Relaxed point defects in Li5Mn9TiO20 (P-1)

Each is one defect in a periodic cell, named by the atoms that it adds and removes. Nearby atoms may have rearranged, and its site needn't be the most stable one. Unless it was free, the lattice is the bulk crystal's, which may come from another functional.

One O vacancy (Li30Mn54O119Ti6, net moment 34 μB), relaxed in r2SCAN+U:
209
Lattice="8.551 5.1965 -0.0512 8.5774 -5.2398 0.0431 2.8656 -0.3835 -23.9082" pbc="T T T"
Mn 14.291 -0.408 -23.911
Li 5.718 1.212 -23.273
Li 11.439 1.194 -23.276
Li 17.137 1.186 -23.272
O 11.428 3.096 -22.652
O 5.734 -2.085 -22.608
O 8.581 -2.13 -22.575
O 11.429 -2.111 -22.593
O 14.286 -2.146 -22.561
O 4.145 0.234 -22.608
O 7.296 0.214 -22.62
O 9.877 0.178 -22.635
O 13.005 0.194 -22.597
O 15.588 0.182 -22.568
O 18.688 0.178 -22.582
O 8.548 3.125 -22.636
Mn 4.311 -1.386 -21.555
Mn 8.593 1.194 -21.588
Mn 10.022 3.764 -21.599
Mn 11.425 -4.024 -21.487
Mn 7.158 -1.398 -21.547
Mn 10.001 -1.414 -21.545
Mn 12.848 -1.425 -21.535
Mn 15.699 -1.449 -21.526
Mn 14.294 1.202 -21.539
O 9.926 2.146 -20.62
O 10.118 -3.017 -20.451
O 8.586 -0.701 -20.492
O 11.431 -0.684 -20.509
O 14.279 -0.741 -20.468
O 5.736 -0.642 -20.548
O 7.277 2.207 -20.5
O 13.001 2.215 -20.526
O 11.425 4.475 -20.545
O 7.025 -2.989 -20.449
O 12.697 -3.016 -20.447
O 17.143 -0.817 -20.391
Li 11.442 1.21 -19.886
Li 5.704 1.217 -19.837
Li 8.578 -4.048 -19.724
Mn 8.586 2.865 -19.249
Mn 11.366 -2.359 -19.127
Mn 5.728 -2.277 -19.146
Li 13.841 -0.501 -18.656
Li 2.868 -0.665 -18.532
Li 8.536 -0.695 -18.527
O 8.459 1.384 -18.033
O 9.764 3.607 -17.956
O 4.479 -1.541 -17.94
O 14.259 1.123 -17.86
O 5.697 1.247 -17.88
O 11.368 1.187 -17.905
O 11.377 -4.093 -17.767
O 10.052 -1.797 -17.806
O 7.029 -1.712 -17.833
O 12.623 -1.683 -17.848
O 17.135 0.918 -17.763
Mn 5.729 -0.718 -16.78
Mn 7.091 1.896 -16.765
Ti 10.048 1.934 -16.815
Mn 12.824 1.854 -16.786
Ti 7.082 -3.362 -16.663
Mn 9.995 -3.406 -16.67
Ti 12.849 -3.365 -16.714
Mn 11.315 -0.787 -16.707
Mn 17.141 -0.734 -16.74
O 8.49 2.83 -15.832
O 8.582 -2.67 -15.651
O 14.27 -2.627 -15.66
O 4.427 0.211 -15.666
O 10.009 0.276 -15.71
O 14.244 2.518 -15.669
O 11.369 2.626 -15.728
O 11.362 -2.654 -15.64
O 6.987 0.14 -15.619
O 12.576 0.053 -15.588
O 15.838 0.135 -15.645
O 9.93 -4.93 -15.534
Li 8.531 -0.818 -14.971
Li 14.221 -0.81 -14.962
Li 2.888 -0.742 -14.952
Mn 8.584 -4.417 -14.27
Mn 5.709 0.764 -14.343
Mn 11.346 0.759 -14.349
Li 11.396 -2.781 -13.65
Li 14.226 2.424 -13.688
Li 8.514 2.487 -13.729
O 5.679 -0.903 -12.97
O 8.536 -0.872 -13.001
O 11.369 -0.91 -12.978
O 14.245 -0.879 -13.01
O 17.106 -0.918 -12.982
O 2.827 -0.847 -12.999
O 4.399 1.434 -13.033
O 6.982 1.43 -13.033
O 10.081 1.434 -13.034
O 12.662 1.411 -13.045
O 15.816 1.411 -13.028
O 9.846 -3.778 -12.949
Mn 7.111 -0.172 -11.951
Mn 12.813 -0.185 -11.964
Mn 15.673 -0.196 -11.955
Mn 11.384 2.424 -11.992
Mn 9.981 -5.397 -11.894
Mn 8.544 -2.785 -11.915
Mn 14.257 -2.803 -11.949
Mn 4.259 -0.166 -11.946
Mn 9.958 -0.179 -11.946
O 4.12 -1.782 -10.881
O 7.247 -1.78 -10.872
O 9.828 -1.784 -10.869
O 12.957 -1.798 -10.892
O 15.536 -1.809 -10.89
O 5.688 0.523 -10.895
O 8.53 0.547 -10.914
O 11.392 0.51 -10.9
O 14.239 0.532 -10.929
O 17.101 0.486 -10.892
O 2.829 0.558 -10.908
O 10.093 3.425 -10.929
Li 8.541 2.417 -10.263
Li 5.698 -2.795 -10.212
Li 11.412 -2.807 -10.215
Mn 14.23 -1.171 -9.583
Mn 2.818 -1.144 -9.57
Mn 8.521 -1.146 -9.566
Li 5.661 0.444 -8.932
Li 11.369 0.429 -8.937
Li 17.08 0.413 -8.932
O 15.518 -0.558 -8.283
O 4.103 -0.528 -8.271
O 9.811 -0.538 -8.269
O 5.657 2.295 -8.258
O 8.562 2.31 -8.275
O 11.367 2.28 -8.259
O 10.081 4.614 -8.275
O 5.72 -2.9 -8.227
O 8.526 -2.929 -8.211
O 11.429 -2.914 -8.229
O 7.236 -0.593 -8.219
O 12.945 -0.612 -8.234
Ti 4.27 -2.196 -7.151
Ti 9.979 -2.209 -7.153
Mn 12.834 -2.218 -7.153
Mn 2.836 0.416 -7.173
Mn 8.545 0.403 -7.169
Mn 14.253 0.385 -7.185
Ti 7.111 3.016 -7.202
Mn 9.966 3.008 -7.197
Mn 7.124 -2.205 -7.147
O 7.01 -3.819 -6.077
O 5.723 -1.484 -6.081
O 8.529 -1.509 -6.069
O 11.434 -1.494 -6.087
O 14.239 -1.52 -6.076
O 7.281 1.346 -6.07
O 12.988 1.324 -6.08
O 4.143 1.412 -6.119
O 9.853 1.399 -6.118
O 8.565 3.733 -6.134
O 11.371 3.704 -6.119
O 10.149 -3.882 -6.028
Li 8.588 -4.851 -5.373
Li 5.719 0.375 -5.422
Li 11.428 0.359 -5.419
Mn 14.273 1.93 -4.787
Mn 8.567 1.958 -4.777
Mn 11.433 -3.269 -4.734
Li 8.547 -1.612 -4.093
Li 14.256 -1.627 -4.098
Li 11.387 3.6 -4.143
O 5.696 0.308 -3.457
O 7.261 2.599 -3.465
O 9.842 2.587 -3.462
O 12.966 2.575 -3.475
O 8.562 -4.921 -3.405
O 6.998 -2.63 -3.428
O 10.127 -2.627 -3.421
O 12.708 -2.636 -3.42
O 14.264 0.243 -3.425
O 2.845 0.277 -3.424
O 8.56 0.262 -3.426
O 11.406 0.288 -3.449
Mn 9.993 -4.234 -2.352
Mn 5.702 -1.621 -2.394
Mn 11.412 -1.633 -2.376
Mn 4.272 0.995 -2.393
Mn 7.127 0.99 -2.4
Mn 9.982 0.979 -2.389
Mn 12.835 0.976 -2.395
Mn 15.689 0.966 -2.397
Mn 8.545 3.594 -2.421
O 5.704 1.708 -1.36
O 11.414 1.695 -1.355
O 11.423 -3.554 -1.291
O 8.568 -3.509 -1.316
O 1.279 -0.605 -1.325
O 4.412 -0.624 -1.337
O 6.996 -0.634 -1.348
O 10.126 -0.632 -1.319
O 12.701 -0.637 -1.321
O 15.83 -0.642 -1.325
O 8.554 1.67 -1.335
O 14.265 1.66 -1.339
Li 2.848 -1.617 -0.673
Li 8.56 -1.633 -0.667
Li 14.266 -1.65 -0.668
Mn 8.565 -5.217 0.033
Mn 5.711 -0.03 -0.031
